Relaxed structures: amorphous Ge47Se39Te14

A learned potential made each cell by melting and quenching, and DFT then relaxed it at 0 K.

A cell of the glass, with its volume free (Ge47Se39Te14), relaxed in r2SCAN+rVV10:
100
Lattice="14.0246 0 0 0 14.0246 0 0 0 14.0246" pbc="T T T"
Se 3.566 6.054 0.18
Se 7.088 13.972 0.232
Ge 13.392 11.169 0.437
Se 0.192 4.948 0.784
Ge 5.312 7.587 0.902
Ge 1.021 7.461 1.013
Se 2.092 0.392 1.16
Ge 11.77 5.832 1.18
Se 7.823 10.372 1.192
Se 7.592 4.06 1.764
Ge 5.503 2.92 1.924
Ge 0.282 13.003 1.864
Ge 9.491 12.697 1.973
Se 9.056 7.333 2.217
Ge 6.925 6.277 2.438
Te 12.669 8.173 2.42
Ge 3.983 9.184 2.39
Ge 12.96 1.038 2.451
Ge 3.513 11.858 2.596
Se 2.497 7.316 3.038
Se 10.56 0.876 3.071
Te 5.682 0.629 3.159
Se 11.406 4.493 3.309
Se 11.325 11.389 3.281
Se 3.97 3.96 3.425
Se 1.219 11.399 3.382
Ge 13.264 3.07 4.069
Se 5.762 8.943 4.056
Se 7.765 12.123 4.138
Ge 11.669 6.697 4.631
Ge 0.68 8.678 4.553
Ge 12.049 13.493 4.723
Ge 4.184 1.984 4.844
Ge 6.919 6.454 5.008
Se 4.263 12.301 5.022
Se 1.899 1.17 5.087
Ge 9.727 11.221 5.064
Ge 8.436 0.344 5.168
Ge 1.425 3.809 5.291
Se 8.018 4.201 5.568
Se 13.956 6.498 5.704
Se 10.118 9.006 5.842
Ge 4.649 10.12 5.762
Se 11.737 2.346 5.913
Se 13.177 10.409 6.192
Ge 8.002 8.167 6.534
Se 10.281 13.011 6.54
Se 5.077 6.073 6.582
Se 2.735 8.949 6.569
Ge 10.305 4.653 6.661
Ge 1.451 11.133 7.022
Ge 5.259 2.299 7.103
Ge 2.539 13.75 7.218
Te 6.858 0.257 7.384
Te 6.614 10.192 7.471
Se 0.908 3.777 7.698
Ge 6.634 4.341 7.687
Ge 13.15 2.283 7.894
Te 13.854 13.838 8.137
Ge 0.269 6.977 8.224
Ge 13.141 9.284 8.354
Se 9.438 3.354 8.524
Se 8.164 7.034 8.612
Ge 5.711 7.548 8.767
Se 12.232 5.854 8.995
Te 3.581 1.667 9.054
Se 3.987 11.758 9.325
Se 0.779 10.678 9.354
Ge 11.417 2.691 9.636
Te 10.939 9.712 9.828
Ge 5.422 13.674 9.774
Se 10.726 0.407 10.002
Te 5.18 5.083 10.312
Ge 11.423 7.327 10.673
Ge 12.846 13.162 10.703
Ge 5.21 10.177 10.816
Se 7.401 2.046 11.032
Te 7.949 11.825 11.111
Se 1.659 4.804 11.187
Se 2.838 8.604 11.249
Ge 11.629 3.992 11.769
Te 9.683 5.733 11.834
Ge 3.408 6.334 11.83
Te 0.108 1.263 11.992
Ge 9.12 0.426 12.096
Ge 5.67 0.657 12.258
Se 13.192 7.627 12.293
Ge 6.744 4.133 12.451
Ge 13.74 5.301 12.452
Se 1.13 11.543 12.728
Te 6.807 7.698 12.828
Ge 2.415 13.773 12.831
Se 4.603 11.412 13.006
Se 10.646 2.642 13.533
Te 4.47 2.803 13.502
Ge 2.663 9.651 13.548
Ge 6.978 11.712 13.49
Te 11.289 12.692 13.506
Ge 12.411 1.029 13.986
Ge 9.106 8.555 14.017

A cell of the glass, with its volume free (Ge47Se39Te14), relaxed in r2SCAN+rVV10:
100
Lattice="13.9441 0 0 0 13.9441 0 0 0 13.9441" pbc="T T T"
Se 1.22 9.549 0.118
Te 2.271 13.135 0.08
Se 13.314 1.608 0.956
Ge 6.509 13.896 1.016
Ge 12.965 9.099 1.279
Se 5.518 7.091 1.422
Ge 9.813 3.451 1.639
Se 9.739 1.058 1.664
Ge 2.054 1.412 1.686
Ge 6.97 9.072 1.767
Ge 3.142 7.423 1.959
Se 5.103 12.055 2.148
Se 4.797 1.574 2.181
Se 7.697 4.352 2.165
Te 12.822 11.785 2.224
Ge 1.554 11.889 2.252
Te 9.396 7.903 2.412
Te 2.194 4.81 2.611
Se 8.83 11.956 2.883
Ge 12.007 1.305 3.054
Ge 4.897 4 3.132
Se 11.594 4.01 3.133
Ge 2.516 9.716 3.253
Ge 6.729 10.817 3.712
Se 1.834 13.811 3.761
Ge 8.431 5.895 3.886
Ge 4.454 13.711 4.021
Se 0.534 8.67 4.118
Se 8.538 1.753 4.651
Ge 11.101 10.584 4.795
Ge 8.881 13.337 4.846
Te 6.141 6.634 4.932
Se 3.792 10.631 5.089
Ge 2.187 4.56 5.239
Ge 10.275 4.764 5.249
Se 4.236 3.107 5.402
Se 11.854 6.569 5.445
Te 0.089 3.022 5.495
Se 11.023 12.945 5.762
Ge 2.975 6.833 6.095
Te 8.928 9.291 6.105
Ge 10.456 2.231 6.173
Ge 0.689 9.368 6.415
Se 7.2 12.638 6.35
Ge 6.073 4.549 6.67
Ge 2.142 11.387 6.744
Se 12.417 10.031 7.063
Ge 10.992 7.976 7.207
Ge 0.403 13.528 7.304
Se 1.062 7.312 7.542
Se 2.357 1.157 7.688
Ge 9.068 11.536 7.689
Se 4.032 5.445 7.939
Se 5.116 8.968 7.927
Ge 0.471 2.829 8.187
Te 8.47 2.011 8.259
Te 8.245 6.211 8.354
Se 12.517 1.204 8.532
Ge 3.618 10.707 8.721
Te 5.085 12.905 8.938
Te 11.723 4.836 9.322
Ge 4.253 7.366 9.446
Se 0.891 12.478 9.545
Ge 9.244 4.176 9.621
Ge 10.473 7.3 9.622
Te 4.94 2.732 9.891
Te 7.881 10.149 9.873
Ge 2.863 0.294 10.01
Se 11.57 11.85 10.171
Se 1.538 5.14 10.28
Ge 8.617 0.487 10.454
Se 0.092 8.627 10.471
Ge 12.966 13.907 10.705
Ge 2.201 7.504 10.923
Ge 9.328 12.038 10.895
Se 5.799 6.789 11.125
Te 3.474 10.314 11.392
Ge 5.871 11.764 11.402
Ge 6.543 1.47 11.562
Se 10.479 1.484 11.598
Ge 3.093 3.718 11.563
Ge 13.74 4.137 11.921
Se 1.452 2.115 12.107
Ge 8.757 4.413 12.093
Ge 12.365 7.373 12.07
Ge 13.865 10.626 12.151
Se 8.479 6.728 12.58
Se 5.068 0.104 12.852
Ge 4.967 8.274 12.951
Se 11.678 9.599 13.081
Se 7.111 3.098 13.209
Se 8.915 12.334 13.244
Se 6.991 9.635 13.359
Ge 10.689 0.004 13.535
Se 10.788 4.171 13.495
Se 3.737 4.844 13.49
Ge 2.431 7.086 13.456
Se 0.121 6.15 13.671
Ge 13.188 13.286 13.778
Ge 10.508 6.759 13.91

A cell of the glass, with its volume free (Ge47Se39Te14), relaxed in r2SCAN+rVV10:
100
Lattice="13.9638 0 0 0 13.9638 0 0 0 13.9638" pbc="T T T"
Ge 7.983 8.727 0.075
Ge 11.573 1.898 0.203
Se 6.38 13.426 0.185
Se 10.903 5.768 0.323
Te 5.849 10.181 0.312
Ge 6.675 1.789 0.514
Te 4.274 2.865 0.62
Ge 13.936 7.505 0.752
Se 0.017 1.809 0.866
Ge 2.192 8.562 1.105
Se 10.995 13.659 1.183
Te 4.095 6.714 1.354
Ge 1.162 3.974 1.572
Se 11.466 9.739 1.664
Se 2.697 13.289 1.742
Ge 11.207 3.87 1.961
Ge 7.93 5.131 1.981
Se 8.396 1.802 2.146
Se 7.956 7.758 2.326
Ge 12.074 6.938 2.419
Ge 5.634 8.726 2.58
Ge 4.172 11.35 2.645
Ge 3.548 1.371 2.664
Se 2.126 9.983 2.994
Se 8.329 11.571 3.036
Se 13.269 4.688 3.062
Ge 13.929 0.615 3.195
Se 9.764 4.81 3.623
Ge 10.402 10.555 3.648
Se 6.158 4.571 3.801
Ge 7.013 2.416 3.948
Se 1.853 2.325 3.975
Se 5.341 0.736 4.091
Se 11.903 1.714 4.296
Se 12.27 11.866 4.41
Se 2.881 5.905 4.671
Se 13.858 8.272 5.095
Se 10.154 8.684 5.139
Ge 4.802 11.562 5.156
Ge 7.369 11.668 5.252
Te 6.146 7.777 5.529
Ge 11.317 13.731 5.535
Ge 1.737 13.38 5.609
Ge 2.142 7.834 5.786
Se 8.384 1.989 5.873
Ge 8.86 13.536 6.14
Ge 8.16 9.453 6.161
Ge 4.135 9.406 6.329
Se 12.994 4.749 6.553
Ge 1.797 4.697 6.655
Ge 6.692 5.319 6.785
Te 9.395 5.775 6.937
Se 0.627 1.229 6.955
Te 4.169 13.343 7.049
Te 0.934 11.173 7.1
Ge 13.158 7.239 7.33
Ge 12.606 0.099 7.742
Te 4.294 3.34 7.87
Ge 6.502 1.51 8
Se 1.73 6.901 7.995
Se 11.723 10.385 8.293
Te 8.215 9.214 8.734
Se 4.203 9.667 8.718
Te 8.972 13.409 8.748
Ge 12.974 3.985 8.817
Se 11.588 1.982 8.944
Ge 6.735 11.523 8.931
Ge 2.869 11.74 8.852
Se 6.171 6.479 9.047
Ge 2.219 1.457 9.107
Ge 13.25 12.001 9.119
Se 8.204 3.069 9.323
Ge 8.689 5.697 9.5
Se 1.151 3.669 9.76
Ge 10.044 10.942 9.941
Ge 5.038 4.664 10.033
Te 11.916 5.842 10.312
Te 5.19 0.759 10.621
Ge 6.522 2.958 10.988
Se 1.222 8.697 11.153
Se 7.019 11.206 11.341
Ge 1.096 11.851 11.273
Se 11.62 12.993 11.3
Ge 12.501 1.341 11.546
Se 3.422 5.452 11.552
Te 1.237 0.53 11.67
Se 11.262 8.928 11.945
Ge 7.615 13.524 11.868
Se 3.47 11.502 12.05
Te 7.247 7.03 12.194
Ge 12.435 4.504 12.658
Ge 4.652 7.238 12.681
Ge 13.522 9.111 12.848
Ge 3.035 9.224 12.763
Se 7.904 3.043 12.904
Ge 9.96 12.769 13.167
Se 0.64 5.536 13.446
Ge 3.841 13.869 13.355
Se 0.032 11.35 13.453
Ge 10.062 10.177 13.684

A cell of the glass, with its volume free (Ge47Se39Te14), relaxed in r2SCAN+rVV10:
100
Lattice="14.1053 0 0 0 14.1053 0 0 0 14.1053" pbc="T T T"
Ge 4 0.809 0.018
Se 6.619 8.981 0.188
Ge 10.443 9.628 0.568
Se 8.412 12.253 0.764
Se 12.544 8.178 0.983
Ge 10.731 1.571 1.244
Ge 5.903 4.518 1.193
Te 0.118 2.007 1.804
Se 1.265 12.669 1.881
Te 8.046 1.434 2.024
Te 8.436 5.898 2.016
Ge 2.402 0.715 2.101
Se 4.825 12.113 2.055
Te 4.219 6.448 2.278
Se 0.462 5.992 2.415
Ge 5.959 9.759 2.422
Ge 12.066 5.968 2.506
Ge 1.968 9.018 2.488
Se 11.51 13.088 2.564
Ge 8.131 10.941 2.788
Se 5.239 2.901 2.992
Se 10.012 9.51 2.972
Ge 2.858 11.268 3.18
Se 11.155 3.109 3.258
Ge 8.797 3.59 3.287
Ge 1.054 3.911 3.333
Se 13.734 9.965 3.309
Ge 13.511 12.415 3.535
Ge 3.499 4.327 3.718
Ge 5.829 7.753 4.156
Ge 10.181 0.353 4.319
Ge 6.529 14.034 4.361
Se 2.904 0.859 4.477
Se 8.404 12.4 4.708
Ge 2.907 12.698 5.227
Se 3.817 8.648 5.346
Se 0.158 3.291 5.406
Te 12.37 6.847 5.448
Ge 7.767 3.801 5.585
Ge 13.963 9.07 5.701
Ge 5.995 5.705 5.845
Ge 9.671 6.864 5.923
Ge 13.196 12.973 5.955
Se 3.777 4.622 6.08
Ge 0.81 5.498 6.245
Se 11.691 0.548 6.316
Se 4.991 12.455 6.337
Te 7.587 1.347 6.449
Te 11.879 10.691 6.446
Se 7.278 9.802 6.638
Se 9.894 4.439 6.661
Ge 4.869 10.041 7.032
Ge 1.288 12.99 7.067
Se 6.1 6.328 8.225
Ge 7.539 8.22 8.338
Se 1.186 10.951 8.306
Te 1.919 0.981 8.43
Se 9.839 7.627 8.364
Se 1.872 7.969 8.451
Te 0.518 4.621 8.821
Ge 3.085 5.853 8.874
Ge 12.824 10.513 9.005
Ge 9.207 5.092 9.124
Ge 13.675 7.206 9.15
Te 7.646 12.802 9.151
Se 9.906 2.102 9.372
Ge 4.166 9.202 9.522
Se 12.489 12.889 9.583
Se 4.417 2.99 9.95
Se 11.492 5.162 10.097
Ge 3.845 0.443 10.31
Se 6.796 9.022 10.494
Ge 8.649 0.55 10.635
Ge 1.484 12.082 10.555
Se 3.879 11.417 10.687
Se 10.155 10.231 10.952
Ge 11.232 3.057 11.174
Ge 7.914 11.091 11.151
Se 13.183 1.702 11.299
Ge 2.482 4.054 11.426
Se 3.312 6.27 11.367
Ge 11.408 12.166 11.522
Se 14.001 7.577 11.777
Ge 5.613 3.379 11.995
Ge 0.572 10.097 12.11
Te 6.592 5.777 12.229
Se 2.146 0.591 12.45
Se 10.05 13.879 12.425
Te 7.143 1.395 12.635
Se 9.812 7.361 12.631
Ge 0.678 2.707 12.839
Ge 12.111 6.914 13.124
Ge 10.359 3.377 13.477
Ge 8.844 5.344 13.505
Ge 6.697 11.23 13.456
Te 12.903 11.484 13.539
Ge 4.146 12.002 13.615
Se 3.853 3.441 13.692
Se 12.399 4.675 13.948
Te 2.574 9.6 13.889

A cell of the glass, with its volume free (Ge47Se39Te14), relaxed in r2SCAN+rVV10:
100
Lattice="13.9838 0 0 0 13.9838 0 0 0 13.9838" pbc="T T T"
Ge 6.799 0.089 0.107
Ge 11.49 6.427 0.071
Te 2.26 11.705 0.116
Se 7.644 8.301 0.319
Te 10.383 1.478 0.42
Se 3.802 8.238 0.368
Ge 1.368 7.97 0.585
Te 0.425 1.764 0.67
Ge 8.168 3.503 0.719
Se 11.361 8.718 0.765
Ge 8.823 10.451 0.925
Te 6.212 11.662 1.017
Se 1.19 5.734 1.346
Ge 2.862 0.298 1.637
Ge 13.909 11.926 1.596
Se 11.98 4.957 1.947
Se 6.202 5.147 1.909
Se 7.291 1.331 2.229
Ge 7.403 7.168 2.336
Ge 0.465 9.508 2.334
Ge 9.713 4.231 2.648
Se 3.462 2.759 2.788
Ge 11.101 0.984 2.881
Ge 3.742 7.277 2.902
Se 10.672 12.657 2.939
Ge 13.551 1.255 3.027
Se 5.842 8.593 3.515
Ge 5.374 1.608 3.635
Se 0.761 13.25 3.577
Se 2.533 9.513 3.679
Ge 9.123 6.309 3.891
Se 4.343 13.485 3.97
Ge 12.986 8.558 4.143
Se 9.044 9.938 4.137
Se 0.077 3.394 4.184
Ge 6.252 11.885 4.245
Se 10.141 2.586 4.365
Ge 5.506 4.974 4.492
Ge 10.556 8.192 4.677
Ge 2.567 3.464 5.118
Ge 10.204 11.861 5.264
Se 0.29 6.951 5.38
Se 13.518 10.524 5.444
Se 6.169 2.77 5.493
Se 7.601 5.923 5.699
Te 8.014 13.468 5.7
Ge 6.421 8.288 6.011
Ge 1.668 8.985 6.085
Se 2.429 1.251 6.244
Se 4.885 10.793 6.27
Ge 13.071 3.394 6.428
Te 4.129 6.903 6.623
Te 12.379 0.922 6.841
Se 11.313 4.913 6.771
Te 10.638 8.394 7.313
Ge 12.059 10.779 7.488
Ge 6.837 11.985 7.724
Se 0.843 4.295 7.816
Ge 12.805 6.669 7.811
Se 1.32 12.59 7.915
Ge 3.713 12.065 8.017
Se 5.183 13.893 7.97
Ge 1.812 2.172 8.319
Ge 10.293 1.689 8.574
Ge 5.073 7.024 9.046
Te 9.803 13.009 9.137
Ge 6.391 2.511 9.183
Ge 0.012 0.624 9.319
Se 8.56 5.845 9.408
Se 6.556 8.857 9.424
Se 13.431 9.588 9.41
Ge 6.297 5.002 9.808
Se 3.484 10.428 9.783
Ge 1.179 11.09 9.825
Te 3.688 2.673 10.16
Te 2.912 7.241 10.395
Ge 12.054 13.295 10.37
Se 11.614 6.659 10.474
Se 11.928 1.803 10.566
Ge 10.182 4.546 10.875
Ge 7.963 7.666 11.136
Se 6.39 12.736 11.073
Ge 3.895 0.004 11.171
Se 7.696 2.306 11.243
Se 1.126 0.572 11.624
Te 0.737 4.347 11.654
Ge 8.393 13.966 11.914
Ge 0.778 12.243 12.036
Se 6.228 5.824 12.179
Ge 13.188 6.324 12.228
Ge 11.273 9.542 12.288
Se 0.426 8.402 12.406
Ge 6.431 10.611 12.359
Se 9.024 10.875 12.361
Ge 3.847 6.289 12.67
Te 12.243 12.2 12.886
Se 9.475 5.473 13.189
Te 4.499 1.306 13.521
Ge 2.508 4.315 13.729
Ge 12.31 3.306 13.755

A cell of the glass, with its volume free (Ge47Se39Te14), relaxed in r2SCAN+rVV10:
100
Lattice="14.1438 0 0 0 14.1438 0 0 0 14.1438" pbc="T T T"
Ge 3.16 11.362 0.117
Se 9.973 12.532 0.179
Ge 9.55 8.495 0.275
Se 0.729 12.649 0.258
Se 12.456 1.303 0.407
Ge 4.013 7.993 0.363
Ge 7.832 5.378 0.647
Se 3.506 5.554 0.729
Se 8.852 2.211 0.979
Se 10.128 6.3 1.252
Ge 12.56 3.65 1.411
Ge 10.506 0.373 1.571
Ge 6.39 8.787 1.616
Ge 5.09 2.426 1.975
Se 12.307 10.357 1.965
Ge 0.265 9.27 2.143
Ge 1.312 1.475 2.215
Ge 13.695 13.807 2.176
Se 8.845 9.666 2.321
Se 6.971 13.152 2.266
Se 3.786 11.264 2.51
Ge 7.214 1.314 2.571
Se 0.568 3.722 2.642
Ge 4.958 4.852 2.585
Se 6.957 6.104 2.819
Se 13.661 7.232 3.119
Se 11.19 3.67 3.412
Ge 1.769 10.588 3.584
Te 3.392 1.563 3.811
Ge 11.873 8.76 3.782
Ge 9.498 7.804 3.986
Ge 10.958 0.724 4.203
Se 4.604 8.102 4.374
Se 10.331 12.405 4.623
Se 0.845 12.569 4.563
Ge 4.097 5.793 4.735
Ge 13.204 3.803 4.925
Te 8.261 1.67 4.979
Se 1.832 5.369 5.209
Ge 2.657 9.102 5.331
Ge 3.186 13.046 5.3
Se 12.865 9.906 5.73
Ge 8.593 13.307 5.871
Te 13.128 1.195 6.033
Se 9.165 9.267 5.968
Se 6.458 12.283 6.089
Te 7.807 5.347 6.231
Te 11.639 6.065 6.287
Ge 1.598 7.287 6.565
Ge 5.272 4.927 6.745
Ge 13.408 7.936 6.9
Se 3.395 10.794 6.852
Se 5.007 2.611 6.987
Ge 8.189 7.63 7.341
Te 3.028 0.02 7.949
Se 6.206 8.673 8.082
Ge 6.988 10.985 8.111
Se 9.511 13.81 8.091
Se 13.397 12.414 8.245
Se 1.214 3.554 8.291
Ge 12.008 0.546 8.41
Se 9.931 3.415 8.431
Ge 9.535 11.252 8.567
Ge 10.958 5.588 8.753
Se 4.612 5.816 8.9
Ge 2.604 7.195 8.855
Ge 3.416 2.622 9.008
Ge 3.38 9.855 9.129
Se 13.608 8.416 9.215
Se 9.403 7.296 9.415
Ge 12.152 10.439 9.397
Ge 1.262 12.979 9.464
Ge 1.169 5.316 9.86
Se 5.245 11.355 9.881
Ge 12.851 5.407 10.407
Se 1.867 11.021 10.657
Ge 9.851 2.961 10.756
Se 0.499 0.446 11.058
Te 8.869 11.465 11.169
Ge 6.396 9.464 11.324
Se 8.646 1.015 11.373
Te 12.405 2.999 11.407
Te 4.005 7.991 11.78
Se 8.463 4.535 11.891
Ge 10.442 8.974 11.972
Ge 10.988 12.97 12.033
Se 1.87 4.769 12.051
Te 12.572 10.653 12.126
Ge 4.317 5.037 12.375
Te 12.501 6.813 12.581
Te 4.425 14.036 12.672
Ge 7.436 2.496 12.939
Ge 1.851 0.13 12.987
Ge 4.567 2.426 13.571
Ge 11.162 4.716 13.606
Se 7.332 7.603 13.657
Te 6.128 10.827 13.774
Te 1.509 8.942 14.025
Ge 7.47 13.191 13.971
Se 1.807 2.234 14.106
